Relaxed structures: P-4m2 CdZnTe2(100) [zincblende (110)] on P-31m SrSb2O6(10-11)

4 cells of CdZnTe2(100) on 3 of SrSb2O6(10-11), with [011] along [2-1-1-3]; the film is strained by +2.2% and −3.4% in the plane and +0.6% along its normal. The learned potential PET-MAD placed the film on the substrate, for up to three pairs of terminations. DFT then relaxed up to 6 Å on each side of the interface, with the rest of the substrate held and the rest of the film rigid, and the same atoms of each slab alone.

The interface (20 Cd, 108 O, 36 Sb, 18 Sr, 40 Te and 20 Zn atoms), relaxed in r2SCAN+rVV10:
242
Lattice="2.643 7.0393 0 -13.2152 7.0393 0 0 0 56" pbc="T T F"
O -0.504 0.345 7.199
O -1.557 3.114 7.161
O -8.433 7.385 7.199
O -3.147 7.385 7.199
O -9.486 10.154 7.161
O -4.2 10.154 7.161
Sb -0.042 2.027 7.853
O -4.301 3.767 7.889
O 0.985 3.767 7.889
Sb -7.971 9.067 7.853
Sb -2.685 9.067 7.853
O -6.944 10.806 7.889
Sr -10.426 6.207 8.217
Sr -5.14 6.207 8.217
Sr 0.146 6.207 8.217
O -11.494 8.469 8.586
O -6.207 8.469 8.586
O -0.921 8.469 8.586
Sb -2.625 3.19 8.811
Sb -10.554 10.229 8.811
Sb -5.268 10.229 8.811
O -7.272 5.043 9.252
O -1.986 5.043 9.252
O -9.915 12.082 9.252
O -1.018 2.214 9.545
O -8.947 9.253 9.545
O -3.661 9.253 9.545
O -9.586 6.155 10.57
O -4.3 6.155 10.57
O 0.986 6.155 10.57
O -3.327 3.378 10.68
O -11.256 10.417 10.68
O -5.97 10.417 10.68
Sb -7.928 5.191 11.138
Sb -2.642 5.191 11.138
Sb -10.571 12.23 11.138
O -12.228 6.897 11.454
O -6.942 6.897 11.454
O -1.656 6.897 11.454
Sr 0.02 2.183 11.784
Sr -7.909 9.222 11.784
Sr -2.623 9.222 11.784
O -6.282 4.482 12.025
O -0.996 4.482 12.025
O -8.925 11.521 12.025
Sb -10.572 6.186 12.313
Sb -5.286 6.186 12.313
Sb 0 6.186 12.313
O -9.922 8.02 12.752
O -4.636 8.02 12.752
O 0.651 8.02 12.752
O -8.925 5.215 12.881
O -3.639 5.215 12.881
O 1.647 5.215 12.881
O -12.219 9.142 14.063
O -6.933 9.142 14.063
O -1.647 9.142 14.063
O -11.223 6.337 14.192
O -5.937 6.337 14.192
O -0.651 6.337 14.192
Sb -10.572 8.171 14.631
Sb -5.286 8.171 14.631
Sb 0 8.171 14.631
O -1.647 2.835 14.919
O -9.576 9.874 14.919
O -4.29 9.874 14.919
Sr -7.929 5.147 15.211
Sr -2.643 5.147 15.211
Sr -10.572 12.187 15.211
O -8.925 7.459 15.503
O -3.639 7.459 15.503
O 1.647 7.459 15.503
Sb 0 2.124 15.79
Sb -7.929 9.163 15.79
Sb -2.643 9.163 15.79
O -4.636 3.957 16.23
O 0.651 3.957 16.23
O -7.279 10.997 16.23
O -11.568 8.192 16.359
O -6.282 8.192 16.359
O -0.996 8.192 16.359
O -6.933 5.08 17.54
O -1.647 5.08 17.54
O -9.576 12.119 17.54
O -0.651 2.275 17.67
O -8.58 9.314 17.67
O -3.294 9.314 17.67
Sb -5.286 4.109 18.109
Sb 0 4.109 18.109
Sb -7.929 11.148 18.109
O -9.576 5.812 18.396
O -4.29 5.812 18.396
O 0.996 5.812 18.396
Sr -10.572 8.124 18.688
Sr -5.286 8.124 18.688
Sr 0 8.124 18.688
O -3.639 3.397 18.98
O -11.568 10.437 18.98
O -6.282 10.437 18.98
Sb -7.929 5.101 19.268
Sb -2.643 5.101 19.268
Sb -10.572 12.14 19.268
O -12.565 6.934 19.707
O -7.279 6.934 19.707
O -1.993 6.934 19.707
O -6.282 4.13 19.837
O -0.996 4.13 19.837
O -8.925 11.169 19.837
O -1.647 1.017 21.018
O -9.576 8.057 21.018
O -4.29 8.057 21.018
O -8.58 5.252 21.147
O -3.294 5.252 21.147
O -11.223 12.291 21.147
Sb 0 0.046 21.586
Sb -7.929 7.086 21.586
Sb -2.643 7.086 21.586
O -6.949 8.793 21.849
O -12.224 8.803 21.922
O -1.67 8.794 21.891
Sr 0 4.08 22.243
Sr -7.893 11.109 22.21
Sr -5.2 4.119 22.332
O -11.579 6.397 22.507
O -6.3 6.381 22.462
O -1.002 6.381 22.459
Sb -5.295 8.086 22.7
Sb -0.008 8.1 22.73
Sb -10.568 8.107 22.79
O -4.61 9.915 23.062
O -2.062 2.9 23.187
O -8.931 7.101 23.318
O -3.673 7.058 23.271
O 1.624 7.08 23.28
O -9.877 9.915 23.3
O -5.891 8.249 24.557
O -0.589 8.158 24.61
O -6.846 10.996 24.572
O 1.199 4.111 24.693
O -11.205 8.234 24.706
O -4.195 4.114 24.763
Sb -5.091 10.054 24.975
Sb -2.619 2.964 25.134
Sb -10.446 10.01 25.231
O -6.818 4.695 25.271
O -1.567 4.683 25.35
Sr -2.635 6.935 25.441
Sr -7.805 6.899 25.503
Sr 2.467 6.859 25.536
O -9.439 11.71 25.629
O -0.829 2.256 25.739
O -3.48 9.257 25.761
O -8.78 9.273 26.008
Sb 0.019 3.997 26.286
Sb -7.703 11.005 26.346
Sb -5.204 3.922 26.553
O -6.016 9.899 26.727
O -3.486 2.769 26.847
O -9.553 5.681 26.87
O -4.538 6.268 26.884
O 0.51 5.789 26.968
O -11.524 10.082 26.982
Zn -5.45 9.341 28.514
Te -4.1 7.139 28.572
Zn -0.129 5.975 28.742
Te -12.285 6.994 28.675
Zn -9.901 6.003 28.767
Te -1.166 3.613 28.891
Zn -11.933 9.502 28.878
Te -7.696 10.463 29.178
Cd -3.267 2.817 30.68
Te -6.008 3.261 30.65
Cd -5.638 6.043 30.689
Te -8.415 6.713 30.849
Te -0.3 7.1 31.017
Cd -10.815 13.304 31.044
Te -11.107 10.502 31.151
Cd -8.68 9.335 31.59
Te -1.722 3.489 33.031
Te -4.255 6.926 33.031
Zn -4.197 9.564 33.046
Zn -9.583 6.005 33.114
Zn -1.728 6.097 33.109
Zn 0.764 2.604 33.207
Te -6.754 10.44 33.21
Te -12.04 7.035 33.253
Cd -3.07 2.623 35.349
Te -5.791 3.355 35.35
Cd -5.713 6.142 35.349
Cd 2.216 6.142 35.349
Te -8.434 6.875 35.35
Te -0.505 6.875 35.35
Cd -8.356 9.662 35.349
Te -11.077 10.395 35.35
Zn 0.922 2.579 37.578
Te -1.593 3.474 37.577
Zn -9.65 6.099 37.578
Zn -1.721 6.099 37.578
Te -12.165 6.993 37.577
Te -4.236 6.993 37.577
Zn -4.364 9.619 37.578
Te -6.879 10.513 37.577
Cd -3.07 2.623 39.806
Te -5.791 3.355 39.806
Cd -5.713 6.142 39.806
Cd 2.216 6.142 39.806
Te -8.434 6.875 39.806
Te -0.505 6.875 39.806
Cd -8.356 9.662 39.806
Te -11.077 10.395 39.806
Zn 0.922 2.579 42.035
Te -1.593 3.474 42.034
Zn -9.65 6.099 42.035
Zn -1.721 6.099 42.035
Te -12.165 6.993 42.034
Te -4.236 6.993 42.034
Zn -4.364 9.619 42.035
Te -6.879 10.513 42.034
Cd -3.07 2.623 44.263
Te -5.791 3.355 44.263
Cd -5.713 6.142 44.263
Cd 2.216 6.142 44.263
Te -8.434 6.875 44.263
Te -0.505 6.875 44.263
Cd -8.356 9.662 44.263
Te -11.077 10.395 44.263
Te -1.557 3.464 46.474
Zn -9.591 6.095 46.542
Zn -1.662 6.095 46.542
Te -12.129 6.983 46.474
Te -4.2 6.983 46.474
Zn -12.234 9.614 46.542
Zn -4.305 9.614 46.542
Te -6.843 10.503 46.474
Cd -3.46 2.377 48.136
Cd -6.103 5.897 48.136
Cd 1.826 5.897 48.136
Cd -8.746 9.416 48.136
Te -5.95 3.251 48.861
Te -8.593 6.77 48.861
Te -0.664 6.77 48.861
Te -11.236 10.29 48.861

The strained slab of P-4m2 CdZnTe2(100) [zincblende (110)] alone (20 Cd, 40 Te and 20 Zn atoms), relaxed in r2SCAN+rVV10:
80
Lattice="2.643 7.0393 0 -13.2152 7.0393 0 0 0 33.6" pbc="T T F"
Te -1.676 3.466 6.577
Te -12.249 6.986 6.577
Te -4.319 6.986 6.577
Te -6.962 10.505 6.577
Zn 0.543 2.38 7.399
Zn -10.03 5.899 7.399
Zn -2.101 5.899 7.399
Zn -4.743 9.419 7.399
Cd -3.03 2.673 8.907
Cd -5.673 6.193 8.907
Cd 2.256 6.193 8.907
Cd -8.316 9.713 8.907
Te -5.77 3.403 9.145
Te -8.413 6.923 9.145
Te -0.484 6.923 9.145
Te -11.056 10.442 9.145
Te -1.618 3.48 11.249
Te -12.19 7 11.249
Te -4.261 7 11.249
Te -6.904 10.52 11.249
Zn 0.9 2.587 11.332
Zn -9.672 6.106 11.332
Zn -1.743 6.106 11.332
Zn -4.386 9.626 11.332
Cd -3.071 2.656 13.512
Te -5.792 3.389 13.512
Cd -5.714 6.176 13.512
Cd 2.215 6.176 13.512
Te -8.435 6.908 13.512
Te -0.506 6.908 13.512
Cd -8.357 9.695 13.512
Te -11.078 10.428 13.512
Zn 0.921 2.613 15.74
Te -1.594 3.507 15.74
Zn -9.651 6.132 15.74
Zn -1.722 6.132 15.74
Te -12.166 7.027 15.74
Te -4.237 7.027 15.74
Zn -4.365 9.652 15.74
Te -6.88 10.546 15.74
Cd -3.071 2.656 17.968
Te -5.792 3.389 17.969
Cd -5.714 6.176 17.968
Cd 2.215 6.176 17.968
Te -8.435 6.908 17.969
Te -0.506 6.908 17.969
Cd -8.357 9.695 17.968
Te -11.078 10.428 17.969
Zn 0.921 2.613 20.197
Te -1.594 3.507 20.197
Zn -9.651 6.132 20.197
Zn -1.722 6.132 20.197
Te -12.166 7.027 20.197
Te -4.237 7.027 20.197
Zn -4.365 9.652 20.197
Te -6.88 10.546 20.197
Cd -3.071 2.656 22.425
Te -5.792 3.389 22.425
Cd -5.714 6.176 22.425
Cd 2.215 6.176 22.425
Te -8.435 6.908 22.425
Te -0.506 6.908 22.425
Cd -8.357 9.695 22.425
Te -11.078 10.428 22.425
Te -1.558 3.497 24.636
Te -12.13 7.017 24.636
Te -4.201 7.017 24.636
Te -6.844 10.536 24.636
Zn 0.98 2.608 24.704
Zn -9.592 6.128 24.704
Zn -1.663 6.128 24.704
Zn -4.306 9.648 24.704
Cd -3.461 2.41 26.298
Cd -6.104 5.93 26.298
Cd 1.825 5.93 26.298
Cd -8.747 9.45 26.298
Te -5.951 3.284 27.023
Te -8.594 6.804 27.023
Te -0.665 6.804 27.023
Te -11.237 10.323 27.023

The interface (20 Cd, 108 O, 36 Sb, 18 Sr, 40 Te and 20 Zn atoms), relaxed in r2SCAN+rVV10:
242
Lattice="2.643 7.0393 0 -13.2152 7.0393 0 0 0 56" pbc="T T F"
O -0.504 0.345 7.099
O -1.557 3.114 7.061
O -8.433 7.385 7.099
O -3.147 7.385 7.099
O -9.486 10.154 7.061
O -4.2 10.154 7.061
Sb -0.042 2.027 7.754
O -4.301 3.767 7.79
O 0.985 3.767 7.79
Sb -7.971 9.067 7.754
Sb -2.685 9.067 7.754
O -6.944 10.806 7.79
Sr -10.426 6.207 8.117
Sr -5.14 6.207 8.117
Sr 0.146 6.207 8.117
O -11.494 8.469 8.486
O -6.207 8.469 8.486
O -0.921 8.469 8.486
Sb -2.625 3.19 8.712
Sb -10.554 10.229 8.712
Sb -5.268 10.229 8.712
O -7.272 5.043 9.152
O -1.986 5.043 9.152
O -9.915 12.082 9.152
O -1.018 2.214 9.445
O -8.947 9.253 9.445
O -3.661 9.253 9.445
O -9.586 6.155 10.47
O -4.3 6.155 10.47
O 0.986 6.155 10.47
O -3.327 3.378 10.58
O -11.256 10.417 10.58
O -5.97 10.417 10.58
Sb -7.928 5.191 11.039
Sb -2.642 5.191 11.039
Sb -10.571 12.23 11.039
O -12.228 6.897 11.354
O -6.942 6.897 11.354
O -1.656 6.897 11.354
Sr 0.02 2.183 11.684
Sr -7.909 9.222 11.684
Sr -2.623 9.222 11.684
O -6.282 4.482 11.925
O -0.996 4.482 11.925
O -8.925 11.521 11.925
Sb -10.572 6.186 12.213
Sb -5.286 6.186 12.213
Sb 0 6.186 12.213
O -9.922 8.02 12.652
O -4.636 8.02 12.652
O 0.651 8.02 12.652
O -8.925 5.215 12.781
O -3.639 5.215 12.781
O 1.647 5.215 12.781
O -12.219 9.142 13.963
O -6.933 9.142 13.963
O -1.647 9.142 13.963
O -11.223 6.337 14.092
O -5.937 6.337 14.092
O -0.651 6.337 14.092
Sb -10.572 8.171 14.531
Sb -5.286 8.171 14.531
Sb 0 8.171 14.531
O -1.647 2.835 14.819
O -9.576 9.874 14.819
O -4.29 9.874 14.819
Sr -7.929 5.147 15.111
Sr -2.643 5.147 15.111
Sr -10.572 12.187 15.111
O -8.925 7.459 15.403
O -3.639 7.459 15.403
O 1.647 7.459 15.403
Sb 0 2.124 15.69
Sb -7.929 9.163 15.69
Sb -2.643 9.163 15.69
O -4.636 3.957 16.13
O 0.651 3.957 16.13
O -7.279 10.997 16.13
O -11.568 8.192 16.259
O -6.282 8.192 16.259
O -0.996 8.192 16.259
O -6.933 5.08 17.44
O -1.647 5.08 17.44
O -9.576 12.119 17.44
O -0.651 2.275 17.57
O -8.58 9.314 17.57
O -3.294 9.314 17.57
Sb -5.286 4.109 18.009
Sb 0 4.109 18.009
Sb -7.929 11.148 18.009
O -9.576 5.812 18.296
O -4.29 5.812 18.296
O 0.996 5.812 18.296
Sr -10.572 8.124 18.588
Sr -5.286 8.124 18.588
Sr 0 8.124 18.588
O -3.639 3.397 18.881
O -11.568 10.437 18.881
O -6.282 10.437 18.881
Sb -7.929 5.101 19.168
Sb -2.643 5.101 19.168
Sb -10.572 12.14 19.168
O -12.565 6.934 19.607
O -7.279 6.934 19.607
O -1.993 6.934 19.607
O -6.282 4.13 19.737
O -0.996 4.13 19.737
O -8.925 11.169 19.737
O -1.647 1.017 20.918
O -9.576 8.057 20.918
O -4.29 8.057 20.918
O -8.58 5.252 21.047
O -3.294 5.252 21.047
O -11.223 12.291 21.047
Sb 0 0.046 21.486
Sb -7.929 7.086 21.486
Sb -2.643 7.086 21.486
O -12.224 8.798 21.798
O -6.94 8.78 21.771
O -1.645 8.789 21.774
Sr -5.318 4.042 21.998
Sr 0.04 4.073 22.113
Sr -7.941 11.108 22.091
O -6.276 6.355 22.324
O -11.577 6.407 22.405
O -1.001 6.372 22.351
Sb -5.295 8.054 22.623
Sb -0.003 8.071 22.636
Sb -10.568 8.123 22.687
O -4.685 9.897 23.03
O -1.928 2.834 23.103
O -8.921 7.126 23.217
O -3.631 7.112 23.212
O 1.623 7.068 23.193
O -9.921 9.945 23.179
O -4.177 4.06 24.24
O -7.03 10.937 24.407
O 1.012 4.002 24.496
O -5.906 8.155 24.503
O -0.639 8.207 24.515
O -11.21 8.26 24.587
Sb -5.363 10.039 24.894
Sb -2.588 3.003 24.966
O -6.98 4.71 25.106
Sb -10.542 10.078 25.11
O -1.659 4.761 25.281
Sr 2.601 7.017 25.439
Sr -8.009 7.048 25.523
Sr -2.728 7.023 25.507
O -9.608 11.8 25.47
O -3.637 9.364 25.682
Sb -5.281 3.999 25.837
O -0.955 2.354 25.873
O -8.892 9.418 25.981
Sb 0.008 4.129 26.215
Sb -7.838 11.192 26.27
O -9.791 5.879 26.436
O -3.753 2.952 26.555
O -6.224 9.972 26.652
O -4.921 5.557 26.818
O 0.763 5.79 26.815
O -11.564 10.195 26.859
Cd -11.005 11.972 28.403
Te -12.241 7.363 28.596
Te -3.771 7.881 28.731
Te -1.616 4.121 28.779
Cd -6.217 8.987 28.778
Cd -4.281 5.171 28.932
Cd -1.474 1.388 29.115
Te -7.983 10.99 29.202
Te -8.48 7.473 30.54
Te -6.011 4.116 30.825
Zn -8.682 4.937 30.82
Zn -11.036 8.183 30.803
Te -11.374 10.835 30.927
Te -0.584 7.473 31.017
Zn -0.541 4.835 31.083
Zn -3.018 8.548 31.103
Cd -7.261 8.253 32.94
Cd -9.754 11.778 33.038
Cd -4.553 4.919 33.094
Te -12.231 7.526 33.097
Te -4.439 7.694 33.13
Te -7.035 11.062 33.104
Cd -1.685 1.283 33.188
Te -1.864 4.069 33.191
Te -5.944 3.97 35.324
Zn -8.459 4.864 35.325
Zn -0.53 4.864 35.325
Te -8.587 7.489 35.324
Te -0.658 7.489 35.324
Zn -11.103 8.384 35.325
Zn -3.173 8.384 35.325
Te -11.231 11.009 35.324
Cd -1.825 1.301 37.553
Te -1.746 4.088 37.553
Cd -4.468 4.821 37.553
Te -12.319 7.608 37.553
Te -4.389 7.608 37.553
Cd -7.111 8.341 37.553
Te -7.032 11.127 37.553
Cd -9.754 11.86 37.553
Te -5.944 3.97 39.781
Zn -8.459 4.864 39.781
Zn -0.53 4.864 39.781
Te -8.587 7.489 39.781
Te -0.658 7.489 39.781
Zn -11.103 8.384 39.781
Zn -3.173 8.384 39.781
Te -11.231 11.009 39.781
Cd -1.825 1.301 42.01
Te -1.746 4.088 42.01
Cd -4.468 4.821 42.01
Te -12.319 7.608 42.01
Te -4.389 7.608 42.01
Cd -7.111 8.341 42.01
Te -7.032 11.127 42.01
Cd -9.754 11.86 42.01
Te -5.944 3.97 44.238
Zn -8.459 4.864 44.238
Zn -0.53 4.864 44.238
Te -8.587 7.489 44.238
Te -0.658 7.489 44.238
Zn -11.103 8.384 44.238
Zn -3.173 8.384 44.238
Te -11.231 11.009 44.238
Te -1.802 4.046 46.399
Te -12.375 7.566 46.399
Te -4.445 7.566 46.399
Te -7.088 11.086 46.399
Cd -1.909 1.25 46.585
Cd -4.552 4.77 46.585
Cd -7.195 8.29 46.585
Cd -9.838 11.809 46.585
Zn -8.105 5.073 48.134
Zn -0.176 5.073 48.134
Zn -10.748 8.593 48.134
Zn -2.819 8.593 48.134
Te -5.878 3.992 48.939
Te -8.522 7.511 48.939
Te -0.592 7.511 48.939
Te -11.165 11.031 48.939

The strained slab of P-4m2 CdZnTe2(100) [zincblende (110)] alone (20 Cd, 40 Te and 20 Zn atoms), relaxed in r2SCAN+rVV10:
80
Lattice="2.643 7.0393 0 -13.2152 7.0393 0 0 0 33.6" pbc="T T F"
Te -1.56 4.221 6.58
Te -12.133 7.739 6.581
Te -4.204 7.737 6.581
Te -6.847 11.258 6.58
Cd -1.404 1.577 7.317
Cd -4.048 5.095 7.317
Cd -6.691 8.612 7.314
Cd -9.334 12.136 7.317
Zn -8.485 4.905 8.891
Zn -0.556 4.906 8.892
Zn -11.127 8.426 8.892
Zn -3.199 8.425 8.892
Te -5.952 4.015 8.983
Te -8.594 7.535 8.984
Te -0.666 7.535 8.983
Te -11.238 11.055 8.983
Cd -1.808 1.324 11.217
Te -1.733 4.116 11.163
Cd -4.45 4.842 11.217
Te -12.305 7.637 11.163
Te -4.375 7.636 11.162
Cd -7.093 8.364 11.218
Te -7.018 11.155 11.162
Cd -9.736 11.882 11.216
Te -5.972 4.011 13.405
Zn -8.487 4.905 13.405
Zn -0.558 4.905 13.405
Te -8.615 7.53 13.405
Te -0.686 7.53 13.405
Zn -11.13 8.425 13.405
Zn -3.201 8.425 13.405
Te -11.258 11.05 13.405
Cd -1.853 1.342 15.634
Te -1.774 4.129 15.634
Cd -4.496 4.862 15.634
Te -12.346 7.649 15.634
Te -4.417 7.649 15.634
Cd -7.139 8.382 15.634
Te -7.06 11.168 15.634
Cd -9.782 11.901 15.634
Te -5.972 4.011 17.862
Zn -8.487 4.905 17.862
Zn -0.558 4.905 17.862
Te -8.615 7.53 17.862
Te -0.686 7.53 17.862
Zn -11.13 8.425 17.862
Zn -3.201 8.425 17.862
Te -11.258 11.05 17.862
Cd -1.853 1.342 20.09
Te -1.774 4.129 20.091
Cd -4.496 4.862 20.09
Te -12.346 7.649 20.091
Te -4.417 7.649 20.091
Cd -7.139 8.382 20.09
Te -7.06 11.168 20.091
Cd -9.782 11.901 20.09
Te -5.972 4.011 22.318
Zn -8.487 4.905 22.319
Zn -0.558 4.905 22.319
Te -8.615 7.53 22.318
Te -0.686 7.53 22.318
Zn -11.13 8.425 22.319
Zn -3.201 8.425 22.319
Te -11.258 11.05 22.318
Te -1.83 4.087 24.479
Te -12.402 7.607 24.479
Te -4.473 7.607 24.479
Te -7.116 11.127 24.479
Cd -1.937 1.291 24.666
Cd -4.58 4.811 24.666
Cd -7.223 8.331 24.666
Cd -9.866 11.85 24.666
Zn -8.133 5.114 26.215
Zn -0.204 5.114 26.215
Zn -10.776 8.634 26.215
Zn -2.847 8.634 26.215
Te -5.906 4.033 27.02
Te -8.55 7.553 27.02
Te -0.62 7.552 27.02
Te -11.193 11.072 27.02
